Relaxed structures from a DFT study of interstitial O in amorphous In-Ga-Zn oxide (In:Ga:Zn = 2:1:1)

They can include metastable forms and reference structures, such as a clean host or a free molecule. Learned potentials proposed many of the starting structures, and made any amorphous part.

A periodic cell (Ga18In36O100Zn18), relaxed in r2SCAN:
172
Lattice="13.0108 0 0 0 13.0108 0 0 0 13.0108" pbc="T T T"
Zn 5.155 6.262 0.136
In 12.273 0.59 0.178
O 7.329 3.327 0.243
O 5.859 10.441 0.196
Zn 8.033 5.09 0.412
O 8.85 6.855 0.353
O 11.642 6.886 0.488
Zn 10.45 11.023 0.611
Zn 4.329 3.15 0.718
O 12.802 4.084 0.734
In 1.41 10.72 0.726
O 6.236 7.694 0.939
O 5.363 1.312 0.993
Ga 7.19 1.635 1.002
Ga 0.171 5.856 1.102
O 3.288 9.755 1.257
Zn 11.008 3.438 1.374
O 4.643 4.904 1.362
Zn 2.414 7.85 1.407
O 0.611 8.809 1.48
Zn 1.019 2.76 1.604
O 9.572 4.72 1.666
O 12.38 11.185 1.73
O 2.924 2.438 1.935
In 3.482 0.399 1.989
O 13.001 1.058 2.022
In 10.213 6.82 2.128
Zn 6.029 10.752 2.088
O 1.638 6.231 2.203
O 9.822 11.87 2.375
O 8.211 1.621 2.497
O 10.422 8.954 2.5
O 1.941 11.837 2.553
Zn 12.284 9.444 2.727
In 6.87 7.843 2.85
Ga 0.141 12.446 2.807
O 12.021 5.896 2.93
O 4.768 12.017 2.955
Zn 9.771 0.656 3.075
Ga 5.109 4.92 3.108
O 7.633 9.989 3.101
O 10.716 2.648 3.179
In 8.704 3.561 3.163
Ga 9.454 10.316 3.315
O 6.7 4.014 3.361
O 8.524 6.739 3.418
O 5.281 9.335 3.365
In 3.332 10.297 3.355
O 0.945 3.484 3.471
O 5.346 6.634 3.727
O 2.65 8.26 3.819
In 0.72 6.934 3.9
Ga 2.557 2.825 4.06
In 12.064 4.06 4.149
O 2.979 0.954 4.227
O 4.125 3.886 4.321
O 12.906 8.747 4.509
O 12.921 12.298 4.58
Ga 4.125 7.642 4.681
Zn 6.1 2.909 4.77
Ga 6.455 9.791 4.82
In 4.75 12.837 5.008
O 9.702 0.47 5.149
O 6.417 1.089 5.097
O 9.901 4.872 5.064
O 9.95 10.529 5.12
Ga 8.729 6.539 5.244
Zn 1.771 12.625 5.165
O 9.037 3.665 5.288
O 3.255 11.238 5.321
O 7.691 8.539 5.434
O 12.933 5.7 5.557
O 6.357 11.425 5.589
O 5.037 8.882 5.819
In 11.314 11.981 5.806
O 12.091 3.002 5.987
O 2.215 3.172 5.994
In 7.843 12.821 5.967
O 7.331 5.947 6.233
O 3.926 6.517 6.199
O 10.119 7.352 6.159
Ga 0.382 9.111 6.22
In 10.291 2.163 6.306
O 5.788 3.503 6.593
In 3.853 4.454 6.585
Ga 11.623 6.474 6.73
O 2.112 8.945 6.83
In 9.095 9.362 6.754
O 1.16 0.075 6.923
O 4.137 0.476 6.994
O 12.492 10.571 7.002
In 0.5 4.144 7.07
In 5.962 7.347 7.054
In 3.887 10.163 7.128
O 12.721 7.811 7.414
O 11.135 0.368 7.535
In 2.4 1.591 7.486
O 8.812 11.497 7.46
In 5.421 1.818 7.837
In 7.246 4.549 7.793
O 7.174 0.627 7.897
O 9.105 2.836 7.898
O 2.172 5.303 7.929
In 2.766 7.303 7.99
O 11.813 5.202 8.134
O 7.321 8.504 8.206
In 0.837 11.645 8.316
O 3.742 3.022 8.392
O 4.542 8.438 8.419
O 0.936 2.666 8.546
O 5.658 5.782 8.495
O 9.946 8.811 8.576
O 5.434 10.932 8.588
Ga 10.034 12.341 8.627
O 2.772 10.915 8.837
Zn 12.464 1.433 8.886
In 11.948 9.011 8.942
Zn 7.164 11.917 8.856
O 8.727 5.455 8.966
Zn 8.679 7.333 9.025
Ga 8.136 1.812 9.129
O 6.562 2.904 9.234
In 10.164 4.032 9.408
Ga 6.104 9.289 9.413
O 10.894 11.086 9.611
In 2.612 4.125 9.725
O 8.981 0.271 9.815
O 0.418 10.164 9.755
O 0.25 12.956 9.833
Zn 12.629 5.894 9.881
O 2.123 7.816 9.942
Ga 4.255 11.721 9.883
O 3.403 0.384 10.109
O 11.317 2.387 10.078
O 7.597 10.543 10.177
Zn 5.463 6.433 10.295
Ga 2.172 9.652 10.327
O 11.959 7.579 10.545
O 0.853 4.642 10.62
O 8.618 2.847 10.7
In 9.581 9.891 10.749
O 3.679 5.596 10.776
O 5.814 12.566 10.759
O 8.924 7.895 10.903
O 5.938 8.292 10.97
O 11.067 4.963 11.066
O 3.837 10.304 11.09
Zn 12.218 11.429 11.079
In 1.735 0.366 11.333
In 6.592 3.581 11.28
Ga 2.528 6.826 11.5
In 12.481 3.411 11.64
In 9.604 1.239 11.672
O 4.63 2.898 11.759
O 6.529 5.597 11.816
In 10.345 6.703 11.836
In 4.708 0.843 11.94
In 7.194 11.603 12.05
O 1.558 9.453 12.06
O 11.308 9.851 12.13
O 0.766 1.907 12.302
O 10.738 12.546 12.26
In 12.822 8.4 12.446
O 0.523 12.062 12.405
In 7.502 8.316 12.461
O 1.077 6.637 12.578
O 7.844 0.488 12.685
O 3.731 7.631 12.747
Ga 4.337 9.459 12.694
O 8.641 10.198 12.7
O 10.961 2.264 12.883
O 3.135 12.938 12.96

A periodic cell (Ga18In36O100Zn18), relaxed in HSE06:
172
Lattice="13.0108 0 0 0 13.0108 0 0 0 13.0108" pbc="T T T"
In 12.271 0.611 0.151
O 7.353 3.292 0.232
Zn 5.166 6.272 0.162
O 5.831 10.459 0.219
O 8.879 6.834 0.322
Zn 8.035 5.075 0.401
O 11.649 6.883 0.483
Zn 10.458 11.028 0.614
Zn 4.348 3.138 0.731
O 12.801 4.084 0.717
In 1.384 10.72 0.741
O 6.293 7.677 0.949
O 5.367 1.289 1.003
Ga 7.188 1.609 0.992
Ga 0.17 5.854 1.087
Zn 10.994 3.44 1.349
O 3.261 9.772 1.271
O 4.677 4.891 1.376
Zn 2.396 7.862 1.425
O 0.596 8.813 1.467
Zn 1.012 2.761 1.613
O 9.551 4.715 1.673
O 12.383 11.181 1.755
O 2.925 2.43 1.942
In 3.475 0.396 2
O 12.997 1.052 1.99
In 10.204 6.808 2.117
Zn 6.025 10.764 2.109
O 1.61 6.241 2.21
O 9.815 11.836 2.383
O 8.204 1.608 2.489
O 10.422 8.93 2.515
O 1.934 11.84 2.564
Zn 12.28 9.435 2.735
Ga 0.139 12.459 2.804
O 12.001 5.882 2.928
In 6.872 7.859 2.866
O 4.75 12.024 2.973
Zn 9.72 0.611 3.093
In 8.708 3.531 3.15
Ga 5.137 4.924 3.12
O 7.631 9.983 3.117
O 10.72 2.661 3.158
Ga 9.453 10.288 3.327
O 6.724 4.023 3.39
O 8.531 6.771 3.425
O 5.281 9.346 3.378
In 3.332 10.305 3.369
O 0.944 3.481 3.473
O 5.347 6.646 3.719
O 2.661 8.269 3.814
In 0.688 6.918 3.897
Ga 2.567 2.832 4.043
In 12.059 4.048 4.131
O 2.98 0.964 4.234
O 4.133 3.892 4.316
O 12.93 8.736 4.513
O 12.905 12.353 4.576
Ga 4.127 7.648 4.682
Zn 6.103 2.917 4.792
Ga 6.445 9.807 4.835
In 4.744 12.85 5.019
O 6.414 1.09 5.095
O 9.879 4.843 5.054
O 9.978 10.517 5.125
O 9.68 0.466 5.163
Ga 8.74 6.498 5.238
Zn 1.767 12.627 5.168
O 9.056 3.647 5.265
O 3.262 11.243 5.336
O 12.927 5.705 5.548
O 7.675 8.568 5.455
O 6.351 11.447 5.582
O 5.029 8.888 5.824
In 11.322 11.975 5.804
O 12.076 3.017 5.971
O 2.217 3.203 5.979
In 7.822 12.838 5.989
O 10.111 7.332 6.148
O 7.333 5.958 6.239
O 3.943 6.52 6.197
Ga 0.393 9.108 6.226
In 10.297 2.153 6.297
O 5.774 3.526 6.609
In 3.846 4.467 6.566
Ga 11.623 6.483 6.722
In 9.102 9.357 6.74
O 2.118 8.929 6.837
O 1.196 0.074 6.94
O 4.143 0.536 6.985
In 0.489 4.155 7.047
In 5.975 7.365 7.049
O 12.53 10.59 6.982
In 3.88 10.154 7.139
In 2.399 1.625 7.448
O 12.699 7.829 7.409
O 11.135 0.341 7.518
O 8.797 11.503 7.455
In 7.222 4.579 7.809
O 7.151 0.639 7.911
In 5.413 1.854 7.855
O 9.132 2.817 7.891
O 2.168 5.327 7.908
In 2.793 7.307 7.995
O 11.819 5.211 8.114
O 7.325 8.499 8.212
In 0.848 11.649 8.319
O 3.724 3.041 8.395
O 4.55 8.445 8.412
O 0.931 2.68 8.499
O 5.664 5.816 8.498
O 9.96 8.811 8.544
O 5.428 10.927 8.606
Ga 10.029 12.33 8.618
O 2.771 10.905 8.844
Zn 12.483 1.434 8.888
O 8.736 5.446 8.945
In 11.943 9.008 8.949
Zn 7.159 11.917 8.859
Zn 8.696 7.334 9.018
Ga 8.145 1.815 9.114
O 6.577 2.928 9.228
In 10.159 4.024 9.398
Ga 6.118 9.284 9.414
O 10.876 11.076 9.616
In 2.592 4.164 9.694
O 0.413 10.16 9.74
O 8.992 0.278 9.8
O 0.258 12.948 9.833
Zn 12.618 5.887 9.862
O 2.149 7.821 9.945
Ga 4.254 11.705 9.904
O 11.335 2.414 10.049
O 3.401 0.355 10.149
O 7.603 10.548 10.182
Zn 5.467 6.424 10.311
Ga 2.164 9.65 10.329
O 11.973 7.582 10.546
O 0.844 4.634 10.605
O 8.617 2.824 10.695
O 3.667 5.596 10.776
In 9.576 9.897 10.761
O 5.801 12.546 10.795
O 8.96 7.898 10.893
O 11.059 4.967 11.046
O 5.974 8.279 10.962
O 3.828 10.291 11.101
Zn 12.219 11.421 11.079
In 1.73 0.354 11.344
In 6.601 3.559 11.288
Ga 2.543 6.842 11.51
In 12.473 3.414 11.62
In 9.581 1.219 11.677
O 4.67 2.864 11.779
O 6.527 5.568 11.827
In 10.37 6.705 11.827
In 4.696 0.822 11.961
O 1.54 9.472 12.059
O 11.306 9.847 12.13
In 7.177 11.573 12.058
O 0.746 1.902 12.261
O 10.739 12.553 12.268
In 7.524 8.281 12.447
In 12.825 8.401 12.446
O 0.515 12.066 12.417
O 1.09 6.648 12.579
O 7.85 0.446 12.695
Ga 4.311 9.484 12.72
O 8.619 10.171 12.691
O 3.741 7.645 12.762
O 10.949 2.266 12.851
O 3.119 12.958 12.982

A periodic cell (Ga18In36O100Zn18, charge -1, net moment 1 μB), relaxed in HSE06:
172
Lattice="13.0108 0 0 0 13.0108 0 0 0 13.0108" pbc="T T T"
In 12.241 0.618 0.145
O 7.343 3.315 0.152
Zn 5.202 6.308 0.231
O 5.79 10.405 0.198
Zn 8.023 5.116 0.32
O 8.921 6.877 0.261
O 11.664 6.857 0.422
Zn 4.343 3.176 0.706
O 12.81 4.082 0.727
Zn 10.52 11.075 0.686
In 1.329 10.704 0.766
O 5.374 1.307 0.94
Ga 7.191 1.655 0.941
Ga 0.179 5.853 1.126
O 6.426 7.571 1.104
Zn 2.367 7.832 1.302
O 3.213 9.757 1.266
Zn 11.017 3.416 1.434
O 4.534 4.947 1.358
O 0.563 8.809 1.463
Zn 1.022 2.74 1.609
O 9.552 4.738 1.56
O 12.335 11.174 1.828
O 2.929 2.401 1.872
In 3.497 0.395 1.962
O 12.919 1.06 2.005
In 10.246 6.787 2.077
Zn 5.984 10.661 2.088
O 1.676 6.239 2.184
O 8.27 1.699 2.399
O 9.72 11.816 2.37
O 10.393 8.897 2.539
O 1.914 11.854 2.541
Zn 12.259 9.395 2.772
Ga 0.124 12.48 2.83
O 12.092 5.965 2.884
O 4.753 12.015 2.949
In 8.639 3.686 3.091
Ga 5.015 4.915 3.111
In 7.004 7.756 3.064
O 7.597 9.908 3.061
Zn 9.474 0.499 3.182
O 6.54 3.917 3.172
O 10.702 2.962 3.338
Ga 9.401 10.261 3.307
O 5.209 9.324 3.389
In 3.293 10.312 3.371
O 0.946 3.431 3.462
O 8.677 6.572 3.545
O 5.381 6.614 3.788
In 0.845 6.944 3.907
O 2.658 8.27 3.882
Ga 2.531 2.821 4.113
O 2.99 0.964 4.213
In 12.18 4.198 4.208
O 3.891 4.093 4.321
O 12.939 8.709 4.505
O 12.923 12.344 4.604
Ga 4.158 7.668 4.697
Ga 6.336 9.864 4.807
Zn 6.516 3.018 4.876
In 4.743 12.878 5.013
O 8.421 3.457 5.128
O 9.893 10.609 5.088
O 9.699 0.544 5.186
Zn 1.774 12.669 5.199
O 6.363 1.151 5.261
O 3.257 11.26 5.328
Ga 9.019 6.266 5.351
O 7.537 8.583 5.358
O 10.527 5.186 5.532
O 0.205 5.689 5.543
O 6.393 11.51 5.514
In 11.304 12.036 5.81
In 10.113 2.671 5.89
O 4.986 8.945 5.859
O 12.116 2.936 5.987
In 7.858 12.897 6.02
O 2.218 3.07 6.056
O 4.011 6.551 6.244
O 10.191 7.587 6.166
Ga 0.366 9.031 6.234
O 7.532 6.049 6.353
In 3.797 4.464 6.501
O 5.756 3.657 6.568
Ga 11.661 6.328 6.605
In 8.935 9.448 6.637
O 2.097 8.907 6.865
O 1.238 0.046 6.985
O 4.181 0.483 7.026
In 6.015 7.404 7.03
O 12.479 10.499 6.97
In 0.526 4.041 7.091
In 3.818 10.169 7.156
O 12.713 7.708 7.386
O 8.748 11.473 7.467
O 11.291 0.068 7.648
In 2.462 1.536 7.625
In 5.49 1.897 7.687
O 9.2 2.875 7.826
In 7.276 4.601 7.826
O 7.192 0.653 7.933
O 2.225 5.28 7.915
In 2.815 7.282 7.996
O 11.909 5.155 8.136
O 9.993 8.485 8.163
O 7.332 8.617 8.189
In 0.725 11.619 8.299
O 3.788 3.009 8.417
O 4.552 8.467 8.441
O 5.811 5.92 8.539
O 0.951 2.605 8.601
O 5.404 10.96 8.616
Ga 10.033 12.21 8.637
O 2.703 10.919 8.841
Zn 12.42 1.37 8.855
In 11.895 8.941 8.866
Zn 7.127 11.967 8.918
Ga 8.231 1.842 9.048
O 8.77 5.45 9.045
Zn 8.596 7.334 9.021
O 6.624 2.951 9.151
In 10.255 4.032 9.325
Ga 6.087 9.321 9.417
O 10.779 10.819 9.58
In 2.653 4.129 9.712
O 0.349 10.11 9.726
O 9.06 0.276 9.766
Zn 12.684 5.888 9.844
O 2.136 7.811 9.938
Ga 4.199 11.737 9.878
O 0.186 12.876 9.882
O 3.324 0.383 10.098
O 11.354 2.394 10.082
O 7.604 10.612 10.241
Zn 5.5 6.468 10.337
Ga 2.12 9.647 10.298
O 11.973 7.589 10.518
O 8.634 2.815 10.649
O 0.916 4.657 10.645
O 3.713 5.618 10.735
O 8.992 7.989 10.844
O 5.742 12.567 10.794
O 11.111 4.967 11.013
O 6.023 8.311 10.972
In 9.548 9.982 10.994
O 3.792 10.305 11.064
Zn 12.221 11.372 11.062
In 6.615 3.583 11.209
In 1.686 0.324 11.345
Ga 2.57 6.823 11.484
In 9.599 1.24 11.647
In 12.495 3.427 11.63
O 4.659 2.925 11.723
O 6.546 5.59 11.845
In 10.365 6.698 11.753
In 4.652 0.89 11.908
O 1.523 9.492 12.047
In 7.108 11.607 12.093
O 11.317 9.869 12.227
O 10.726 12.529 12.223
O 0.733 1.887 12.271
In 12.823 8.381 12.428
In 7.5 8.297 12.513
O 0.477 12.056 12.459
O 1.155 6.686 12.617
O 7.857 0.458 12.67
O 3.788 7.667 12.717
Ga 4.232 9.523 12.689
O 8.541 10.195 12.815
O 10.932 2.267 12.898
O 3.125 12.949 12.934

A periodic cell (Ga18In36O100Zn18, charge -2), relaxed in r2SCAN:
172
Lattice="13.0108 0 0 0 13.0108 0 0 0 13.0108" pbc="T T T"
In 12.246 0.599 0.207
O 7.3 3.359 0.153
Zn 5.208 6.307 0.213
O 5.871 10.372 0.159
Zn 8.023 5.134 0.339
O 8.895 6.901 0.362
O 11.67 6.856 0.451
Zn 10.401 11.025 0.586
Zn 4.341 3.189 0.683
In 1.367 10.709 0.742
O 12.826 4.086 0.759
O 5.379 1.328 0.919
Ga 7.201 1.684 0.926
Ga 0.195 5.859 1.142
O 6.372 7.605 1.114
O 3.269 9.756 1.236
O 4.508 4.96 1.341
Zn 2.395 7.834 1.307
Zn 11.045 3.401 1.475
O 9.58 4.711 1.536
O 0.591 8.814 1.476
Zn 1.048 2.746 1.605
O 2.944 2.406 1.841
O 12.343 11.187 1.791
In 3.51 0.399 1.945
O 12.95 1.072 2.058
In 10.255 6.775 2.109
Zn 6.002 10.634 2.063
O 1.697 6.244 2.2
O 9.715 11.799 2.335
O 8.299 1.719 2.371
O 10.406 8.89 2.543
O 1.937 11.854 2.523
Zn 12.264 9.425 2.749
Ga 0.139 12.457 2.837
O 12.106 5.964 2.913
O 4.779 12.007 2.92
O 7.621 9.895 3.033
Zn 9.483 0.49 3.139
In 8.643 3.721 3.111
O 6.521 3.896 3.135
Ga 4.995 4.905 3.099
In 7.022 7.734 3.071
In 3.31 10.307 3.348
Ga 9.422 10.258 3.318
O 10.71 2.96 3.367
O 5.233 9.32 3.393
O 0.966 3.44 3.467
O 8.659 6.471 3.532
O 5.376 6.596 3.786
In 0.842 6.962 3.925
O 2.663 8.275 3.87
O 2.986 0.954 4.203
Ga 2.523 2.81 4.163
In 12.197 4.194 4.239
O 3.895 4.076 4.331
O 12.926 8.742 4.497
O 12.947 12.294 4.611
Ga 4.161 7.663 4.688
Zn 6.472 2.999 4.835
Ga 6.381 9.842 4.819
In 4.741 12.849 5.002
O 9.724 0.537 5.132
O 8.375 3.361 5.127
O 9.906 10.586 5.099
O 6.344 1.139 5.249
Zn 1.778 12.675 5.211
O 3.246 11.25 5.312
Ga 9.022 6.274 5.361
O 7.588 8.566 5.351
O 6.399 11.495 5.517
O 10.487 5.082 5.568
O 0.176 5.704 5.574
In 11.291 12.056 5.809
In 10.127 2.699 5.898
O 5.003 8.929 5.858
O 12.157 2.895 6.014
In 7.887 12.889 5.975
O 2.22 3.042 6.087
O 3.978 6.545 6.235
O 10.116 7.516 6.216
Ga 0.328 9.046 6.237
O 7.47 5.987 6.271
O 5.755 3.629 6.545
In 3.802 4.451 6.536
Ga 11.582 6.329 6.62
In 9.062 9.341 6.707
O 2.067 8.912 6.863
O 1.211 0.057 6.983
O 4.167 0.426 7.035
In 6.01 7.361 7.02
O 12.437 10.513 6.986
In 0.529 4.05 7.123
In 3.815 10.163 7.142
O 12.66 7.72 7.385
O 8.791 11.493 7.454
O 11.265 0.188 7.612
In 2.468 1.494 7.708
In 5.493 1.859 7.651
O 9.165 2.898 7.831
In 7.301 4.569 7.786
O 7.207 0.642 7.896
O 2.218 5.264 7.947
In 2.789 7.276 7.998
O 11.897 5.154 8.165
O 7.313 8.557 8.182
In 0.705 11.623 8.312
O 3.809 3.002 8.418
O 4.537 8.447 8.446
O 5.786 5.859 8.534
O 9.884 8.864 8.624
O 5.397 10.952 8.568
Ga 10.039 12.301 8.631
O 0.965 2.62 8.663
Zn 12.413 1.394 8.838
O 2.702 10.93 8.83
Zn 7.151 11.915 8.8
In 11.902 8.945 8.894
O 8.79 5.479 8.986
Zn 8.655 7.35 9.02
Ga 8.202 1.848 9.058
O 6.601 2.925 9.151
In 10.244 4.035 9.346
Ga 6.08 9.309 9.407
O 0.361 10.111 9.74
O 10.867 11.067 9.665
O 9.016 0.308 9.785
In 2.671 4.097 9.754
Ga 4.207 11.752 9.84
Zn 12.678 5.88 9.875
O 2.112 7.808 9.942
O 0.216 12.929 9.868
O 3.326 0.417 10.038
O 11.339 2.369 10.11
O 7.563 10.58 10.161
Zn 5.502 6.495 10.315
Ga 2.128 9.652 10.299
O 11.961 7.559 10.543
O 8.638 2.876 10.648
O 0.923 4.667 10.681
O 3.725 5.625 10.738
In 9.541 9.865 10.73
O 5.746 12.574 10.753
O 8.871 7.882 10.927
O 5.951 8.342 10.998
O 11.099 4.955 11.052
O 3.797 10.329 11.053
Zn 12.184 11.418 11.102
In 6.601 3.622 11.189
In 1.695 0.35 11.335
Ga 2.558 6.813 11.485
In 9.638 1.282 11.631
O 4.615 2.956 11.69
In 12.499 3.423 11.664
O 6.548 5.628 11.836
In 10.336 6.688 11.809
In 4.674 0.906 11.881
O 1.542 9.47 12.048
In 7.164 11.632 12.021
O 11.281 9.834 12.161
O 0.756 1.896 12.329
O 10.723 12.564 12.274
In 12.811 8.392 12.43
O 0.489 12.059 12.44
In 7.487 8.353 12.549
O 7.85 0.51 12.625
O 1.152 6.684 12.631
Ga 4.295 9.493 12.644
O 3.783 7.652 12.716
O 8.618 10.234 12.681
O 10.958 2.285 12.926
O 3.147 12.934 12.903

A periodic cell (Ga18In36O100Zn18, charge -2), relaxed in HSE06:
172
Lattice="13.0108 0 0 0 13.0108 0 0 0 13.0108" pbc="T T T"
In 12.247 0.616 0.182
O 7.336 3.322 0.166
Zn 5.209 6.309 0.222
O 5.845 10.402 0.186
O 8.912 6.871 0.334
Zn 8.03 5.11 0.355
O 11.671 6.865 0.443
Zn 10.406 11.022 0.59
Zn 4.365 3.166 0.716
O 12.819 4.095 0.736
In 1.351 10.713 0.751
Ga 7.203 1.65 0.936
O 5.384 1.3 0.96
Ga 0.185 5.865 1.133
O 6.399 7.609 1.092
O 3.245 9.757 1.248
Zn 2.369 7.84 1.286
Zn 11.031 3.414 1.45
O 4.553 4.942 1.355
O 0.576 8.822 1.458
Zn 1.031 2.75 1.607
O 9.561 4.717 1.583
O 12.343 11.185 1.797
O 2.941 2.408 1.894
In 3.499 0.393 1.98
O 12.957 1.06 2.025
In 10.246 6.778 2.105
Zn 6.002 10.651 2.087
O 1.676 6.258 2.196
O 9.709 11.765 2.35
O 8.314 1.685 2.364
O 10.408 8.882 2.548
O 1.926 11.84 2.543
Zn 12.264 9.421 2.752
Ga 0.131 12.461 2.829
O 12.097 5.973 2.896
O 4.757 11.999 2.942
In 8.657 3.656 3.118
Ga 5.038 4.907 3.109
In 7.002 7.759 3.051
O 7.618 9.893 3.072
Zn 9.461 0.445 3.167
O 6.556 3.903 3.173
O 10.727 2.957 3.343
Ga 9.425 10.235 3.341
O 5.236 9.324 3.406
In 3.312 10.301 3.361
O 0.954 3.457 3.457
O 8.653 6.561 3.528
O 5.378 6.614 3.769
In 0.832 6.966 3.915
O 2.667 8.276 3.882
Ga 2.54 2.824 4.09
O 2.985 0.958 4.213
In 12.177 4.207 4.218
O 3.915 4.078 4.315
O 12.949 8.744 4.499
O 12.924 12.325 4.6
Ga 4.164 7.662 4.691
Ga 6.373 9.846 4.842
Zn 6.491 2.973 4.866
In 4.745 12.857 5.013
O 6.385 1.09 5.133
O 8.401 3.33 5.129
O 9.931 10.568 5.116
O 9.712 0.514 5.154
Zn 1.773 12.645 5.192
Ga 9.004 6.296 5.345
O 3.259 11.246 5.327
O 7.577 8.59 5.404
O 10.477 5.115 5.521
O 0.157 5.722 5.551
O 6.382 11.489 5.554
In 11.299 12.048 5.816
In 10.133 2.68 5.906
O 4.992 8.923 5.863
O 12.139 2.929 5.991
O 2.212 3.099 6.035
In 7.863 12.896 5.992
O 4 6.538 6.231
O 10.08 7.517 6.242
Ga 0.341 9.046 6.242
O 7.455 5.975 6.252
In 3.809 4.459 6.496
O 5.743 3.596 6.571
Ga 11.556 6.343 6.599
In 9.06 9.352 6.721
O 2.075 8.899 6.876
O 1.236 0.041 6.974
O 4.165 0.507 7.005
In 6.033 7.377 7.013
O 12.48 10.53 6.981
In 0.509 4.093 7.08
In 3.818 10.153 7.155
O 12.631 7.737 7.369
O 8.778 11.51 7.461
O 11.27 0.172 7.609
In 2.43 1.565 7.57
In 5.452 1.889 7.757
O 9.179 2.884 7.832
In 7.28 4.588 7.787
O 7.172 0.666 7.903
O 2.214 5.291 7.909
In 2.825 7.281 7.997
O 11.881 5.167 8.135
O 7.325 8.548 8.195
In 0.732 11.633 8.32
O 3.76 3.011 8.421
O 4.552 8.452 8.438
O 5.791 5.882 8.521
O 0.948 2.647 8.582
O 9.9 8.885 8.623
O 5.395 10.948 8.593
Ga 10.039 12.305 8.631
Zn 12.427 1.399 8.837
O 2.712 10.92 8.843
Zn 7.148 11.921 8.809
In 11.911 8.95 8.893
O 8.794 5.469 8.953
Zn 8.683 7.348 9.011
Ga 8.204 1.856 9.052
O 6.61 2.956 9.171
In 10.237 4.034 9.334
Ga 6.099 9.302 9.41
In 2.616 4.135 9.7
O 0.362 10.114 9.728
O 10.856 11.079 9.678
O 9.016 0.317 9.774
Zn 12.651 5.879 9.849
O 2.138 7.814 9.937
Ga 4.215 11.729 9.879
O 0.24 12.936 9.864
O 3.356 0.379 10.123
O 11.349 2.395 10.085
O 7.574 10.58 10.166
Zn 5.504 6.468 10.318
Ga 2.126 9.65 10.302
O 11.971 7.567 10.537
O 8.636 2.854 10.653
O 0.89 4.658 10.653
O 3.7 5.611 10.724
In 9.545 9.865 10.728
O 5.753 12.55 10.796
O 8.91 7.877 10.916
O 11.083 4.961 11.033
O 5.987 8.319 10.986
O 3.796 10.308 11.073
Zn 12.19 11.412 11.102
In 6.613 3.591 11.224
In 1.699 0.349 11.349
Ga 2.567 6.823 11.481
In 9.611 1.263 11.642
In 12.481 3.425 11.646
O 4.673 2.902 11.742
O 6.54 5.594 11.842
In 10.359 6.691 11.804
In 4.674 0.863 11.928
O 1.524 9.487 12.047
In 7.163 11.598 12.033
O 11.281 9.833 12.155
O 0.74 1.899 12.299
O 10.722 12.573 12.287
In 12.811 8.397 12.424
O 0.488 12.067 12.445
In 7.513 8.311 12.52
O 7.852 0.472 12.642
O 1.159 6.695 12.624
O 3.789 7.658 12.714
Ga 4.286 9.505 12.676
O 8.605 10.196 12.671
O 10.948 2.287 12.9
O 3.124 12.956 12.955
